Relaxed structures from a DFT study of Ni on La's site in La2O3 (P-3m1)

They can include metastable forms and reference structures, such as a clean host or a free molecule. Learned potentials proposed many of the starting structures, and made any amorphous part.

A periodic cell (La47NiO72, charge -1, net moment 2 μB), relaxed in r2SCAN:
120
Lattice="0 13.632 0 11.8057 -6.816 0 0 -6.816 -12.2535" pbc="T T T"
Ni 1.938 -5.646 -11.461
O 5.925 -7.967 -11.399
O 9.865 -7.964 -11.351
O 0.196 -4.657 -11.383
O 3.719 -4.7 -11.379
O 1.971 -1.107 -11.409
O 9.821 -1.147 -11.399
O 0.001 2.324 -11.351
O 3.936 2.315 -11.351
O 1.992 5.972 -11.383
O 7.84 -4.565 -11.342
O 5.868 -1.16 -11.348
O 7.895 2.249 -11.345
La 7.883 -9.099 -10.705
La 5.802 -5.704 -10.709
La 9.846 -5.673 -10.699
La 3.864 -2.357 -10.716
La 0.062 -2.331 -10.715
La 7.86 -2.281 -10.706
La 5.894 1.133 -10.698
La 9.928 1.12 -10.709
La 1.967 1.157 -10.706
La 3.898 4.647 -10.716
La 0.048 4.656 -10.717
O 1.969 3.538 -9.267
O 9.93 -10.273 -9.25
O 7.887 -6.843 -9.171
O 5.798 -3.467 -9.25
O 9.82 -3.413 -9.18
O 0.017 0.031 -9.199
O 3.92 0.031 -9.184
O 7.856 -0.024 -9.18
O 5.924 3.396 -9.176
O 4.192 -6.963 -9.071
O 1.968 -3.097 -9.104
O 11.555 -0.14 -9.091
La 1.974 5.721 -7.757
La 9.844 -7.953 -7.699
La 3.927 -4.551 -7.745
La 7.866 -4.569 -7.694
La 11.789 -4.519 -7.695
La 1.97 -1.122 -7.689
La 5.891 -1.138 -7.698
La 9.837 -1.136 -7.69
La 7.873 2.248 -7.692
La 3.953 2.291 -7.692
La 5.906 5.677 -7.683
La 0.012 9.088 -7.75
O 1.966 7.977 -7.083
O 11.785 -9.087 -7.01
O 5.906 -5.655 -6.997
O 9.843 -5.682 -7.029
O 3.956 -2.276 -7.005
O 7.827 -2.311 -7.037
O 5.899 1.13 -7.023
O 1.965 1.209 -7.025
O 9.839 1.163 -7.004
O 0.028 4.537 -7.009
O 3.909 4.529 -7.002
O 7.914 4.502 -7.029
O 3.929 -4.549 -5.251
O 1.97 5.734 -5.282
O 0.007 9.089 -5.258
O 9.816 -7.955 -5.248
O 7.873 -4.556 -5.225
O 11.795 -4.538 -5.221
O 1.97 -1.109 -5.208
O 5.922 -1.141 -5.242
O 9.828 -1.133 -5.217
O 3.943 2.27 -5.215
O 7.869 2.258 -5.221
O 5.912 5.679 -5.21
La 11.794 -9.081 -4.596
La 5.893 -5.674 -4.582
La 9.839 -5.697 -4.579
La 3.946 -2.271 -4.594
La 7.875 -2.289 -4.586
La 5.903 1.12 -4.575
La 9.853 1.144 -4.586
La 1.963 1.163 -4.587
La 7.869 4.528 -4.582
La 0.029 4.568 -4.601
La 3.906 4.561 -4.595
La 1.965 7.977 -4.599
O 11.727 -6.84 -3.113
O 5.897 -3.408 -3.056
O 4.005 -0.026 -3.095
O 9.852 3.416 -3.057
O 1.963 3.508 -3.15
O 0.014 6.828 -3.058
O 1.967 10.226 -3.069
O 9.828 -3.415 -3.044
O 7.859 -0.007 -3.025
O 5.913 3.395 -3.041
O 3.92 6.817 -3.046
O 7.885 6.81 -3.029
La 11.767 -4.521 -1.619
La 1.976 -1.131 -1.617
La 5.915 -1.142 -1.572
La 3.96 2.274 -1.61
La 1.969 5.703 -1.575
La 9.83 5.679 -1.571
La 7.876 -4.559 -1.542
La 9.842 -1.135 -1.549
La 7.86 2.258 -1.54
La 5.892 5.67 -1.546
La 0.001 9.112 -1.543
La 3.936 9.103 -1.543
O 1.951 1.165 -1.204
O 9.861 -5.671 -0.891
O 7.887 -2.287 -0.891
O 3.909 -2.249 -0.903
O 5.879 1.142 -0.89
O 9.845 1.141 -0.885
O 0.005 4.528 -0.904
O 3.926 4.507 -0.9
O 7.857 4.531 -0.891
O 5.896 7.947 -0.885
O 1.966 7.98 -0.892
O 0.038 11.395 -0.898

A periodic cell (La47NiO72, charge -2, net moment 1 μB), relaxed in r2SCAN:
120
Lattice="0 13.632 0 11.8057 -6.816 0 0 -6.816 -12.2535" pbc="T T T"
O 11.713 -11.299 -11.464
O 5.98 -7.994 -11.362
O 9.872 -7.955 -11.354
O 7.895 -4.551 -11.36
O 9.826 -1.165 -11.386
O 1.983 -1.102 -11.408
O 0.009 2.31 -11.376
O 3.951 2.258 -11.379
O 3.857 -4.61 -11.325
O 5.878 -1.161 -11.349
O 7.893 2.235 -11.348
O 1.992 5.789 -11.329
Ni 2.986 -6.262 -10.913
La 7.923 -9.125 -10.706
La 5.925 -5.714 -10.706
La 9.878 -5.671 -10.699
La 0.067 -2.319 -10.729
La 3.874 -2.322 -10.7
La 7.866 -2.283 -10.7
La 5.904 1.114 -10.697
La 9.926 1.113 -10.722
La 1.968 1.154 -10.702
La 3.976 4.535 -10.71
La 0.03 4.609 -10.701
O 9.871 -10.235 -9.178
O 4.054 -6.888 -9.241
O 7.887 -6.814 -9.184
O 5.88 -3.425 -9.209
O 9.83 -3.429 -9.188
O 3.917 0.042 -9.179
O 7.828 -0.032 -9.157
O 0.017 0.078 -9.187
O 1.967 3.424 -9.237
O 5.898 3.382 -9.21
O 1.97 -3.073 -9.07
O 11.558 -0.149 -9.059
La 3.901 -4.502 -7.773
La 1.925 5.741 -7.798
La 0.005 9.113 -7.761
La 9.828 -7.959 -7.703
La 7.869 -4.565 -7.69
La 1.97 -1.105 -7.656
La 5.917 -1.14 -7.691
La 9.846 -1.135 -7.679
La 7.868 2.249 -7.69
La 0.003 2.272 -7.662
La 3.918 2.27 -7.666
La 5.884 5.675 -7.714
O 5.87 -5.674 -7.063
O 7.845 4.522 -7.063
O 3.896 4.552 -7.069
O 1.964 7.999 -7.109
O 11.785 -9.061 -7.007
O 9.845 -5.687 -7.011
O 3.959 -2.257 -7.001
O 7.859 -2.318 -7.022
O 5.89 1.138 -7.012
O 1.963 1.196 -6.979
O 9.834 1.168 -7.009
O 0.027 4.524 -7.008
O 9.773 -7.983 -5.292
O 3.929 -4.537 -5.273
O 5.958 -1.151 -5.267
O 5.889 5.682 -5.27
O 1.962 5.768 -5.348
O 0.007 9.103 -5.281
O 7.852 -4.571 -5.237
O 1.981 -1.091 -5.158
O 9.837 -1.126 -5.211
O 0.002 2.266 -5.164
O 3.924 2.269 -5.183
O 7.872 2.268 -5.226
La 11.783 -9.053 -4.584
La 5.878 -5.684 -4.611
La 9.837 -5.723 -4.564
La 3.967 -2.253 -4.576
La 7.891 -2.3 -4.583
La 5.9 1.108 -4.563
La 9.862 1.153 -4.593
La 7.834 4.539 -4.599
La 0.051 4.574 -4.588
La 3.875 4.57 -4.614
La 1.959 7.99 -4.629
La 1.956 1.165 -4.46
O 11.577 -6.953 -3.177
O 1.986 3.69 -3.215
O 5.909 -3.424 -3.067
O 4.175 -0.117 -3.109
O 9.852 3.408 -3.056
O 3.933 6.817 -3.077
O 7.838 6.771 -3.076
O 0.032 6.867 -3.099
O 9.809 -3.422 -3.037
O 7.876 -0.008 -3.029
O 5.909 3.399 -3.033
O 1.983 10.235 -3.048
O 1.953 1.161 -1.741
La 7.871 -4.568 -1.556
La 5.932 -1.145 -1.555
La 9.845 -1.132 -1.562
La 7.889 2.262 -1.56
La 1.987 5.711 -1.59
La 5.896 5.653 -1.554
La 9.833 5.651 -1.579
La 0.022 9.113 -1.561
La 3.946 9.083 -1.568
La 11.747 -4.513 -1.537
La 2.007 -1.142 -1.531
La 3.975 2.256 -1.528
O 0.022 4.584 -0.95
O 9.818 -5.722 -0.929
O 3.955 -2.293 -0.885
O 7.912 -2.305 -0.891
O 5.935 1.136 -0.873
O 9.865 1.137 -0.901
O 3.928 4.506 -0.885
O 7.848 4.523 -0.891
O 5.906 7.929 -0.896
O 1.975 7.987 -0.905
O 0.042 11.392 -0.886
